Relaxed surfaces of Ba3Zr2S7 (Pnma)

Miller indices refer to the conventional cell with roughly a = 16.1 Å, b = 7.0 Å, c = 11.2 Å. A slab's termination, or an adsorbate's site, needn't be the most stable one. Unless it was free, the lattice is the bulk crystal's, which may come from another functional.

A (100) slab (12 Ba, 28 S and 8 Zr atoms), relaxed in r2SCAN+rVV10:
48
Lattice="6.9906 0 0 0 11.2298 0 0 0 30.3103" pbc="T T F"
S 5.243 2.146 8.126
S 5.243 6.666 8.052
Ba 1.748 7.09 8.543
Ba 1.748 1.684 8.573
S 0.04 10.026 8.866
S 3.455 10.026 8.866
Zr 5.243 8.391 9.73
Zr 5.243 0.387 9.767
S 1.748 4.382 10.147
Ba 5.243 4.414 10.455
S 3.511 7.203 11.107
S 6.975 7.203 11.107
S 3.501 1.569 11.181
S 6.985 1.569 11.181
Ba 1.748 10.037 11.745
S 5.243 9.978 11.981
Zr 1.748 2.836 12.405
Zr 1.748 6.101 12.448
S 0.024 4.454 13.365
S 3.472 4.454 13.365
Ba 5.243 1.273 13.863
Ba 5.243 7.442 13.997
S 1.748 7.905 14.07
S 1.748 1.182 14.303
S 5.243 10.048 16.007
S 5.243 3.325 16.24
Ba 1.748 3.788 16.314
Ba 1.748 9.957 16.447
S 3.519 6.776 16.945
S 6.967 6.776 16.945
Zr 5.243 5.129 17.862
Zr 5.243 8.394 17.905
S 1.748 1.252 18.329
Ba 5.243 1.192 18.566
S 0.005 9.661 19.129
S 3.49 9.661 19.129
S 0.016 4.027 19.203
S 3.479 4.027 19.203
Ba 1.748 6.816 19.855
S 5.243 6.848 20.164
Zr 1.748 10.843 20.543
Zr 1.748 2.839 20.58
S 3.535 1.204 21.444
S 6.951 1.204 21.444
Ba 5.243 9.545 21.737
Ba 5.243 4.139 21.767
S 1.748 9.084 22.185
S 1.748 4.564 22.258

A (111) slab (24 Ba, 56 S and 16 Zr atoms), relaxed in r2SCAN+rVV10:
96
Lattice="13.2279 0 0 3.6944 17.1842 0 0 0 27.9844" pbc="T T F"
S 6.659 14.837 8.295
S 10.252 15.692 8.452
S 8.165 9.475 8.769
S 14.711 9.903 9.048
Ba 8.835 12.864 8.976
Ba 11.436 8.859 9.129
S 13.227 6.441 9.194
Ba 4.746 9.865 9.469
Zr 8.083 16.421 9.483
S 4.007 6.861 9.631
Ba 7.482 6.263 9.988
S 13.284 3.118 10.115
S 2.385 0.475 10.322
Zr 14.853 7.767 10.284
S 9.597 4.022 10.376
S 15.926 16.936 10.425
S 9.056 0.548 10.509
Zr 11.061 2.019 10.513
Ba 3.374 3.576 10.644
S 5.604 1.167 10.67
Zr 11.022 16.104 10.798
Ba 4.997 14.672 10.923
S 6.579 11.836 11.046
S 10.55 11.155 11.088
Zr 8.204 9.963 11.229
S 8.569 14.941 11.374
S 9.689 7.725 11.486
S 12.321 14.157 11.488
Ba 14.028 11.532 11.732
Zr 0.626 1.324 11.793
S 6.371 8.431 11.868
S 13.021 8.603 11.925
Ba 11.933 5.403 12.105
S 3.132 9.386 12.116
S 5.735 4.964 12.344
S 2.023 6.008 12.325
Zr 4.243 7.075 12.283
Ba 7.797 2.577 12.662
S 11.538 2.103 12.898
Zr 10.969 9.468 13.057
Ba 14.232 16.131 13.096
S 2.185 2.489 13.345
S 4.354 16.525 13.344
S 10.861 16.73 13.29
S 3.026 13.142 13.428
Ba 7.643 17.111 13.525
S 8.702 10.257 13.812
Ba 10.095 13.336 13.858
Ba 5.278 10.784 14.126
S 6.671 13.864 14.173
Ba 7.729 7.009 14.459
S 9.493 4.447 14.639
S 11.019 7.595 14.64
S 12.346 10.978 14.556
S 4.511 7.39 14.694
Ba 14.368 7.99 14.888
Zr 4.403 14.653 14.928
S 13.368 4.833 15.086
Ba 3.881 4.36 15.323
S 5.943 1.972 15.64
S 9.655 0.928 15.66
Zr 11.129 17.046 15.701
Ba 12.973 1.534 15.879
S 12.24 14.734 15.869
S 15.58 15.517 16.059
S 9.001 15.689 16.116
Zr 11.052 5.612 16.191
Ba 14.572 12.588 16.253
S 3.052 9.963 16.496
S 5.683 16.395 16.499
S 6.803 9.179 16.611
Zr 7.169 14.157 16.756
S 8.793 12.285 16.938
S 4.822 12.966 16.897
Ba 10.375 9.448 17.062
Zr 4.351 8.016 17.187
Ba 8.304 3.36 17.341
S 6.074 5.769 17.315
Zr 13.845 4.917 17.471
S 2.622 6.388 17.475
S 2.081 2.914 17.608
S 12.675 7.185 17.559
S 9.294 6.461 17.662
Zr 13.748 16.354 17.701
S 11.622 3.819 17.869
Ba 4.196 0.673 17.996
S 7.671 0.075 18.353
Zr 7.289 7.7 18.502
Ba 10.627 14.255 18.515
S 11.679 0.495 18.791
S 13.89 14.217 18.937
Ba 3.937 15.262 18.856
Ba 6.538 11.257 19.009
S 7.207 14.645 19.216
S 5.12 8.429 19.532
S 8.713 9.284 19.69

A (210) slab (24 Ba, 56 S and 16 Zr atoms), relaxed in r2SCAN+rVV10:
96
Lattice="11.2298 0 0 0 21.3437 0 0 0 26.2326" pbc="T T F"
S 1.121 3.374 7.813
S 4.493 14.046 7.813
S 4.504 1.501 8.659
S 1.111 12.173 8.659
Ba 6.864 6.618 8.802
Ba 9.981 17.29 8.802
Ba 1.145 6.246 8.854
Ba 4.47 16.918 8.854
S 6.677 9.713 9.008
S 10.168 20.385 9.008
S 4.379 4.851 9.358
S 1.236 15.523 9.358
Zr 2.644 2.954 9.587
Zr 2.971 13.626 9.587
Ba 10.153 2.116 9.765
S 9.818 7.684 9.768
Ba 6.692 12.788 9.765
S 7.026 18.356 9.768
S 3.266 8.05 10.005
S 2.349 18.722 10.005
Zr 5.854 2.889 10.146
Zr 10.99 13.561 10.146
S 7.982 4.224 10.244
S 8.862 14.896 10.244
S 7.252 0.807 10.455
S 9.593 11.479 10.455
S 1.753 0.882 10.594
S 3.862 11.554 10.594
Zr 8.386 9.39 10.923
Zr 8.459 20.062 10.923
Zr 5.055 9.421 10.956
Zr 0.56 20.093 10.956
S 1.177 4.323 11.316
S 4.437 14.995 11.316
Ba 1.114 9.987 11.394
Ba 4.501 20.659 11.394
S 6.649 7.513 11.688
S 10.196 18.185 11.688
S 4.494 2.664 12.108
S 1.121 13.336 12.108
S 10.089 0.288 12.377
S 6.756 10.96 12.377
Ba 3.776 5.906 12.463
Ba 1.839 16.578 12.463
Ba 9.692 5.814 12.585
Ba 7.153 16.486 12.585
S 9.587 9.054 13.025
S 7.258 19.726 13.025
S 3.972 9.223 13.207
S 1.643 19.895 13.207
Ba 1.538 1.792 13.647
Ba 4.077 12.464 13.647
Ba 7.454 1.7 13.769
Ba 9.391 12.372 13.769
S 1.141 7.318 13.855
S 4.474 17.989 13.855
S 6.736 4.942 14.125
S 10.109 15.613 14.125
S 4.581 0.093 14.545
S 1.034 10.765 14.545
Ba 6.729 8.29 14.839
Ba 10.116 18.962 14.839
S 10.052 3.283 14.916
S 6.792 13.955 14.916
Zr 2.771 8.888 15.31
Zr 10.67 8.856 15.276
Zr 6.175 19.528 15.276
Zr 2.844 19.56 15.31
S 9.477 6.724 15.639
S 7.367 17.396 15.639
S 3.978 6.799 15.777
S 1.637 17.471 15.777
S 3.247 3.381 15.988
S 2.367 14.053 15.988
Zr 5.376 4.716 16.087
Zr 0.239 15.388 16.087
S 8.881 10.227 16.228
S 7.964 20.899 16.228
Ba 1.077 5.49 16.468
S 4.203 10.594 16.465
Ba 4.538 16.162 16.468
S 1.411 21.266 16.465
Zr 8.586 4.652 16.646
Zr 8.258 15.324 16.646
S 6.851 2.755 16.874
S 9.994 13.426 16.874
S 1.062 8.565 17.225
S 4.553 19.237 17.225
Ba 4.366 0.988 17.43
Ba 10.085 1.359 17.378
Ba 1.249 11.66 17.43
Ba 6.76 12.031 17.378
S 6.725 6.105 17.574
S 10.119 16.777 17.574
S 10.108 4.232 18.419
S 6.736 14.904 18.419

A (312) slab (48 Ba, 112 S and 32 Zr atoms), relaxed in r2SCAN+rVV10 with the first 76 atoms held:
192
Lattice="17.9328 0 0 -1.582 20.7978 0 0 0 29.5081" pbc="T T F"
Zr 6.619 4.928 12.218
Zr 0.378 8.329 12.165
Ba 7.608 20.619 12.188
Ba 4.083 10.089 12.349
Zr 1.658 15.069 12.511
Zr 13.35 18.493 12.477
S 5.664 7.334 12.644
S 15.938 9.237 12.64
Ba -1.011 20.415 12.578
S 2.835 12.947 12.672
S 0.577 17.585 12.824
S 8.776 5.925 12.902
S -0.185 6.078 13.02
S 11.002 19.37 12.966
S 1.481 2.875 13.148
S 12.667 16.168 13.094
S 3.706 16.32 13.212
S 11.906 4.66 13.289
S 9.647 9.299 13.441
Ba 13.494 1.83 13.535
S 14.477 13.009 13.474
S 6.818 14.912 13.47
Zr 17.065 3.753 13.637
Zr 10.824 7.177 13.602
Ba 8.399 12.157 13.765
Ba 4.874 1.626 13.926
Zr 12.104 13.917 13.949
Zr 5.863 17.318 13.896
Ba -0.22 11.815 14.044
Ba 2.892 5.732 14.087
S 4.833 19.618 14.115
S 13.172 7.834 14.363
S 1.408 9.009 14.372
Ba 15.831 15.91 14.358
S 6.056 4.546 14.595
S 14.527 18.765 14.587
S 15.018 4.693 14.721
S 8.236 17.967 14.689
S 16.73 1.514 14.819
S 9.948 14.788 14.788
S 10.438 0.717 14.921
S 0.976 14.935 14.913
S 5.624 10.472 15.136
S 11.793 11.647 15.145
Ba 9.134 3.571 15.15
Ba 4.14 13.75 15.421
S 0.617 20.661 15.393
Ba 7.253 7.666 15.465
Zr 1.169 2.163 15.612
Zr 12.861 5.564 15.559
Ba 2.158 17.855 15.582
Ba 16.566 7.324 15.743
Zr 14.141 12.304 15.906
Zr 7.9 15.728 15.871
S 0.214 4.569 16.038
S 10.488 6.473 16.035
Ba 11.471 17.651 15.973
S 15.318 10.182 16.067
S 13.06 14.821 16.219
S 3.326 3.161 16.296
S 12.298 3.313 16.414
S 5.552 16.606 16.361
S 13.963 0.111 16.542
S 7.217 13.404 16.488
S 16.189 13.556 16.607
S 6.455 1.896 16.684
S 4.197 6.535 16.836
S 9.027 10.244 16.868
S 1.368 12.148 16.864
Ba 6.462 19.864 16.93
Zr 11.615 0.989 17.032
Zr 5.374 4.412 16.997
Ba 2.949 9.393 17.159
Zr 6.654 11.153 17.343
Zr 0.413 14.554 17.29
Ba 15.775 19.66 17.321
S 7.181 11.756 7.263
S 3.244 2.054 7.825
S 10.057 7.92 8.019
S 12.237 20.497 8.033
S 3.143 5.907 8.33
S 4.792 16.951 8.488
Ba 2.128 8.855 8.616
S 16.429 15.733 8.602
Ba 14.837 19.046 8.783
Zr 12.131 7.387 8.927
Zr 5.709 11.033 8.897
S 12.922 5.109 9.002
S 3.457 11.852 8.982
S 0.402 18.774 8.994
S 5.357 8.637 9.127
Ba 9.154 13.019 9.134
Zr 2.23 0.433 9.171
Ba 14.509 2.347 9.164
Ba 0.451 13.217 9.195
Zr 6.771 18.006 9.206
S 8.009 15.663 9.391
Ba 5.821 2.172 9.46
S 13.898 9 9.487
S 15.568 12.022 9.487
S 5.736 20.304 9.517
S 0.008 1.194 9.557
S 6.974 5.446 9.742
S 17.287 7.66 9.694
S 9.073 19.06 9.697
Zr 4.605 6.407 10.116
S 2.034 15.705 10.104
S 12.358 17.575 10.131
Ba 1.278 4.104 10.159
Zr 16.147 9.819 10.233
Zr 11.277 19.931 10.191
Zr -0.279 16.801 10.399
Ba 8.282 8.257 10.626
Ba 14.231 14.788 10.563
Ba 10.363 4.15 10.695
Ba 5.218 14.704 10.653
S 11.971 1.521 10.817
S 0.648 10.554 10.919
Ba 3.347 18.574 10.871
S 6.881 11.596 10.983
S 3.524 0.588 11.211
S 11.418 7.503 11.208
S 2.58 7.498 11.327
S 13.695 20.69 11.319
S 15.536 17.614 11.43
S 15.994 3.56 11.483
S 4.239 4.253 11.474
S 6.454 17.725 11.589
Ba 14.554 6.298 11.734
S 11.102 13.045 11.749
S -0.683 14.412 11.843
Ba 9.604 16.652 11.899
S 7.666 2.626 12.096
Ba 12.732 10.36 12.328
Ba 12.233 9.121 17.18
S -0.634 16.855 17.412
Ba 15.361 2.829 17.609
S 7.715 5.069 17.665
S 13.863 6.437 17.759
Ba 10.411 13.184 17.774
S 0.578 1.756 17.919
S 2.793 15.228 18.034
S 8.971 15.921 18.025
S 9.429 1.867 18.078
S 4.452 11.983 18.181
S 9.688 19.589 18.189
S 13.547 11.978 18.3
S 3.508 18.893 18.297
S 0.152 7.885 18.525
Ba 3.685 0.907 18.637
S 6.385 8.928 18.589
S 12.994 17.96 18.691
Ba 14.602 15.331 18.813
Ba 10.734 4.694 18.945
Ba 1.814 4.777 18.856
Ba 16.683 11.224 18.882
Zr 7.311 2.68 19.109
Zr 8.818 9.663 19.275
Ba 5.755 15.378 19.349
Zr 12.106 20.348 19.317
S 12.607 1.907 19.377
S 4.999 3.776 19.404
Zr 2.427 13.074 19.392
S 15.892 0.421 19.811
S 7.678 11.821 19.814
S 0.058 14.035 19.766
S 9.398 7.46 20.021
S 11.067 10.481 20.021
Ba 1.211 17.309 20.049
S 7.024 18.288 19.951
S -0.286 19.975 19.991
S 16.956 3.818 20.117
Zr 0.261 1.475 20.302
Ba 6.582 6.264 20.313
Ba 10.457 17.134 20.344
Zr 4.802 19.048 20.337
Ba 15.811 6.463 20.374
S 1.676 10.844 20.381
S 6.63 0.707 20.514
S 3.575 7.63 20.526
S 12.043 14.372 20.506
Zr 1.324 8.448 20.611
Zr 12.834 12.095 20.581
Ba 10.128 0.436 20.725
S 8.536 3.748 20.906
Ba 4.905 10.626 20.892
S 2.241 2.53 21.02
S 3.889 13.575 21.178
S 14.908 11.562 21.489
S 11.146 19.782 21.475
S 3.788 17.427 21.683
S -0.149 7.725 22.245

A (213) slab (48 Ba, 112 S and 32 Zr atoms), relaxed in r2SCAN+rVV10 with the first 92 atoms held:
192
Lattice="20.8579 0 0 -7.783 19.874 0 0 0 30.0422" pbc="T T F"
Ba 18.434 5.378 12.167
S 16.787 8.144 12.181
Ba 14.936 11.055 12.33
S -2.144 15.746 12.25
S 2.317 18.18 12.254
S 12.804 3.648 12.542
Zr -5.339 19.346 12.617
Ba 10.545 8.831 12.713
S 9.107 17.765 12.678
S 8.467 1.431 12.98
Zr 15.275 2.884 12.978
Zr 11.414 12.832 13.024
Ba 6.29 6.557 13.105
S 9.212 11.721 13.204
Ba 2.713 12.235 13.209
S 13.653 14.105 13.234
S 2.525 1.882 13.277
S 0.492 4.85 13.396
S 13.489 8.02 13.422
S 4.738 9.476 13.431
Zr 3.41 16.229 13.373
Ba -1.697 9.972 13.503
Ba 12.052 17.005 13.485
S 17.646 2.253 13.592
Zr 6.946 10.748 13.615
S 5.617 17.501 13.557
S -3.134 18.957 13.566
S 15.613 5.221 13.711
S -3.298 12.872 13.754
Ba 7.642 14.742 13.779
S 1.143 15.256 13.784
Ba 11.848 0.546 13.883
Zr 2.863 4.22 14.01
S 9.671 5.673 14.008
Zr -1.058 14.145 13.964
S 1.249 9.212 14.31
Ba -0.189 18.146 14.275
S 5.335 3.456 14.446
Zr 15.694 7.631 14.371
S 8.038 8.798 14.734
S 12.499 11.231 14.738
Ba -4.58 15.922 14.658
Ba -0.296 1.725 14.821
S -6.431 18.833 14.807
S 3.549 6.514 14.981
S -2.572 6.902 14.966
S 10.584 14.24 15.077
S 4.463 14.627 15.061
S 14.444 2.309 15.235
Ba 8.308 19.416 15.221
S 16.371 9.91 15.304
S -0.026 12.344 15.308
Ba 12.593 5.22 15.384
S 2.678 17.686 15.596
S 6.764 11.93 15.732
Zr 13.176 13.511 15.672
Ba 8.202 2.996 15.767
S -1.659 15.469 16.034
Zr 5.149 16.922 16.032
Zr 9.071 6.997 16.078
Ba 3.947 0.722 16.159
S 6.869 5.886 16.258
Ba 0.37 6.4 16.263
S 11.31 8.27 16.288
S 13.257 15.921 16.331
Zr 1.067 10.394 16.428
S 11.224 18.889 16.45
S 11.146 2.185 16.477
S 2.395 3.641 16.485
Ba 9.709 11.169 16.539
Ba 16.818 4.137 16.557
S 3.274 11.666 16.612
S 15.381 13.121 16.62
S 7.52 16.291 16.646
Zr 4.603 4.913 16.669
S 15.217 7.037 16.808
Ba 5.299 8.907 16.834
S -1.2 9.421 16.838
S 5.487 19.26 16.765
Ba 1.722 14.585 16.937
Zr 17.457 8.309 17.018
Zr 13.595 18.258 17.064
S -0.455 19.711 17.062
Ba -2.532 12.311 17.329
Zr 13.351 1.796 17.425
S -1.094 3.377 17.364
S -4.791 17.494 17.5
Ba 13.935 10.087 17.712
S 5.695 2.962 17.788
S 10.156 5.396 17.792
S 12.084 12.997 17.861
Ba 10.436 15.764 17.875
S -6.135 17.039 8.197
S 3.857 3.654 8.396
S 14.448 0.962 8.569
S 16.791 6.99 8.801
S 2.426 17.913 8.815
S 8.416 17.984 8.885
S -1.453 14.145 9.064
S 12.394 4.43 9.231
Ba -0.005 11.266 9.372
Zr 4.961 5.22 9.726
Ba -3.383 16.969 9.651
Ba 13.239 14.667 9.799
S 4.72 7.684 9.91
S 11.636 17.334 10.026
Ba 5.447 18.231 10.033
Zr -7.017 18.352 9.981
Zr 13.472 2.436 10.104
Zr -2.97 8.56 10.101
S -3.057 10.983 10.164
S -4.768 19.827 10.176
Ba 8.571 12.338 10.302
S -0.815 18.885 10.331
Ba 1.695 2.723 10.411
Zr 1.571 19.449 10.362
Ba 17.154 0.516 10.524
S 11.278 1.139 10.452
S 2.793 10.564 10.523
S -4.909 13.829 10.518
S 15.948 3.539 10.622
S 7.274 15.063 10.639
Ba 0.742 15.823 10.552
Zr 9.18 16.564 10.587
S 7.02 4.503 10.668
S -0.676 8.086 10.69
Ba 14.371 6.141 10.781
Zr 5.099 9.919 11.06
S 12.04 11.302 11.116
Zr -2.646 13.446 11.092
S 7.578 9.339 11.235
Ba 9.992 3.769 11.372
S 10.572 14.486 11.366
S 3.589 14.891 11.418
S -0.126 0.367 11.532
S 3.561 4.89 11.663
Ba 5.753 1.634 11.757
S -6.013 17.016 11.807
Ba 2.133 7.622 11.917
S 5.846 12.21 11.854
S -0.263 12.549 11.985
S 14.49 0.671 12.094
S 1.305 0.597 17.948
S 8.276 8.593 18.057
Ba 5.879 13.52 18.126
S 14.025 4.126 18.235
S 2.166 8.932 18.188
Ba 2.26 19.508 18.285
S 4.452 16.251 18.379
S 15.922 0.901 18.51
S 4.423 6.251 18.624
S -2.56 6.656 18.676
Ba -1.98 17.373 18.67
S 0.434 11.802 18.807
S 16.83 9.84 18.926
Zr 10.659 7.696 18.95
Zr 2.913 11.223 18.982
Ba 14.499 15.001 19.261
S 0.738 6.078 19.403
S 8.688 13.056 19.352
S 0.992 16.639 19.374
S 12.922 17.602 19.42
Ba 19.5 0.751 19.518
Zr -1.167 4.578 19.455
Ba 7.27 5.319 19.49
S 12.921 7.313 19.524
S 5.219 10.578 19.52
S 4.517 0.129 19.59
Ba 6.317 18.419 19.632
Zr 6.441 1.693 19.68
S 8.827 2.257 19.711
Ba -0.559 8.804 19.741
S 12.78 1.315 19.866
S 11.069 10.158 19.878
Zr 10.982 12.582 19.942
Zr -5.46 18.706 19.938
Ba 2.565 2.91 20.009
S 17.234 3.807 20.016
Zr 15.029 2.79 20.061
S 3.292 13.458 20.132
Ba 15.631 6.475 20.243
Zr 3.052 15.922 20.317
Ba 11.395 4.173 20.392
Ba 8.018 9.876 20.67
S -4.382 16.712 20.812
S 9.465 6.997 20.978
S -0.404 3.158 21.157
S 5.587 3.229 21.227
S 12.079 14.152 21.241
S 1.348 0.305 21.473
S 4.156 17.488 21.647
S 14.147 4.103 21.845

A (010) slab (24 Ba, 56 S and 16 Zr atoms), relaxed in r2SCAN+rVV10 with the first 40 atoms held:
96
Lattice="11.2298 0 0 0 16.1269 0 0 0 29.7746" pbc="T T F"
Ba 1.824 1.16 13.14
Ba 6.885 1.249 13.14
S 4.36 3.199 13.14
Ba 10.05 4.534 13.14
Zr 2.835 5.333 13.14
Zr 6.087 5.348 13.14
S 7.966 6.892 13.14
S 1.191 7.255 13.14
Ba 3.791 9.224 13.14
Ba 9.96 9.312 13.14
S 1.254 11.262 13.14
Ba 6.795 12.597 13.14
Zr 2.78 13.397 13.14
Zr 10.757 13.412 13.14
S 8.878 14.955 13.14
S 4.424 15.319 13.14
S 10.096 1.725 14.914
S 7.178 3.935 14.891
S 1.563 4.128 14.884
S 4.481 6.338 14.861
S 6.749 9.789 14.914
S 9.667 11.999 14.891
S 4.052 12.192 14.884
S 1.134 14.401 14.861
S 6.806 0.808 16.635
S 2.351 1.171 16.635
Zr 0.473 2.715 16.635
Zr 8.45 2.73 16.635
Ba 4.435 3.53 16.635
S 9.975 4.864 16.635
Ba 1.27 6.815 16.635
Ba 7.439 6.903 16.635
S 10.039 8.872 16.635
S 3.263 9.235 16.635
Zr 5.142 10.779 16.635
Zr 8.394 10.793 16.635
Ba 1.18 11.593 16.635
S 6.869 12.928 16.635
Ba 4.345 14.878 16.635
Ba 9.406 14.967 16.635
S 9.947 1.645 8.05
S 6.721 4.342 8.007
S 6.898 9.709 8.05
S 10.124 12.406 8.007
Zr 8.176 3.006 9.274
Zr 8.669 11.07 9.274
S 10.085 4.786 9.579
S 6.76 12.85 9.579
S 2.301 1.236 9.66
S 3.313 9.299 9.66
Zr 0.23 2.581 9.762
Ba 7.554 7.014 9.816
Zr 5.384 10.645 9.762
Ba 9.291 15.078 9.816
S 6.742 0.952 9.917
S 10.103 9.015 9.917
Ba 4.493 3.405 9.992
Ba 1.19 7.023 9.951
Ba 1.122 11.468 9.992
Ba 4.424 15.086 9.951
S 1.657 4.248 11.213
S 3.957 12.311 11.213
S 7.323 3.98 11.45
S 4.503 6.339 11.388
S 9.522 12.043 11.45
S 1.112 14.403 11.388
S 10.206 1.686 11.553
S 6.638 9.75 11.553
S 4.591 6.377 18.222
S 1.024 14.441 18.222
S 1.708 4.084 18.325
S 3.907 12.147 18.325
S 10.118 1.724 18.387
S 6.727 9.787 18.387
S 7.272 3.816 18.562
S 9.572 11.879 18.562
Ba 6.805 1.041 19.824
Ba 10.108 4.659 19.782
Ba 10.039 9.104 19.824
Ba 6.737 12.722 19.782
S 1.127 7.112 19.857
S 4.488 15.175 19.857
Ba 1.939 1.049 19.958
Zr 5.845 5.482 20.012
Ba 3.676 9.113 19.958
Zr 10.999 13.545 20.012
S 7.916 6.828 20.115
S 8.928 14.891 20.115
S 4.47 3.277 20.195
S 1.145 11.34 20.195
Zr 2.561 5.057 20.501
Zr 3.054 13.121 20.501
S 4.332 6.418 21.725
S 1.283 14.482 21.725
S 1.106 3.721 21.767
S 4.509 11.785 21.767

A (011) slab (24 Ba, 56 S and 16 Zr atoms), relaxed in r2SCAN+rVV10 with the first 44 atoms held:
96
Lattice="13.2279 0 0 0 16.1269 0 0 0 29.3897" pbc="T T F"
Ba 11.828 9.224 12.247
Ba 5.214 14.967 12.247
S 2.049 9.789 12.304
S 8.663 14.401 12.304
S 12.312 3.199 12.548
S 5.698 4.864 12.548
S 2.401 3.935 12.55
S 9.015 4.128 12.55
S 5.752 8.872 12.582
S 12.366 15.319 12.582
Zr 7.164 2.715 13.461
Zr 0.55 5.348 13.461
Ba 7.764 11.593 13.835
Ba 1.15 12.597 13.835
Ba 1.227 1.249 13.882
Ba 7.841 6.815 13.882
S 4.514 11.999 13.866
S 11.128 12.192 13.866
S 4.89 1.725 14.073
S 11.504 6.338 14.073
S 8.759 1.171 14.454
S 2.145 6.892 14.454
S 9.533 9.235 14.936
S 2.919 14.955 14.936
S 0.174 9.789 15.317
S 6.788 14.401 15.317
S 0.55 3.935 15.524
S 7.164 4.128 15.524
Ba 3.837 9.312 15.507
Ba 10.451 14.878 15.507
Ba 10.528 3.53 15.555
Ba 3.914 4.534 15.555
Zr 11.128 10.779 15.929
Zr 4.514 13.412 15.929
S 12.54 0.808 16.808
S 5.926 7.255 16.808
S 5.98 11.262 16.841
S 2.664 11.999 16.839
S 9.277 12.192 16.839
S 12.594 12.928 16.841
Ba 6.464 1.16 17.143
S 3.015 1.725 17.085
S 9.629 6.338 17.085
Ba 13.078 6.903 17.143
S 8.048 11.762 7.851
S 1.435 12.428 7.851
Ba 11.389 11.6 8.243
Ba 4.775 12.59 8.243
S 13.119 9.248 9.164
S 6.505 14.942 9.164
S 3.95 9.748 9.371
S 10.564 14.442 9.371
Zr 1.559 10.828 9.73
Zr 8.173 13.363 9.73
Ba 7.541 9.372 9.92
Ba 0.927 14.818 9.92
S 9.705 11.256 10.902
S 3.091 12.935 10.902
S 6.391 12.005 10.981
S 13.005 12.186 10.981
S 2.993 0.789 11.088
S 9.607 7.275 11.088
S 6.668 1.753 11.185
S 0.054 6.311 11.185
Ba 9.991 1.104 11.553
Ba 3.377 6.959 11.553
Zr 4.288 10.787 11.72
Zr 10.902 13.403 11.72
Zr 4.406 2.643 11.883
Zr 11.019 5.42 11.883
Zr 0.659 10.707 17.506
Zr 7.273 13.483 17.506
Zr 0.777 2.724 17.669
Zr 7.391 5.34 17.669
Ba 8.301 9.167 17.836
Ba 1.687 15.023 17.836
S 11.624 9.816 18.205
S 5.01 14.374 18.205
S 2.072 8.852 18.301
S 8.685 15.338 18.301
S 11.901 3.941 18.409
S 5.287 4.122 18.409
S 8.587 3.192 18.487
S 1.973 4.871 18.487
Ba 10.752 1.309 19.47
Ba 4.138 6.755 19.47
Zr 3.506 2.764 19.66
Zr 10.12 5.299 19.66
S 1.114 1.685 20.018
S 7.728 6.379 20.018
S 5.173 1.184 20.226
S 11.787 6.879 20.226
Ba 6.904 3.537 21.147
Ba 0.29 4.527 21.147
S 10.244 3.699 21.539
S 3.63 4.365 21.539
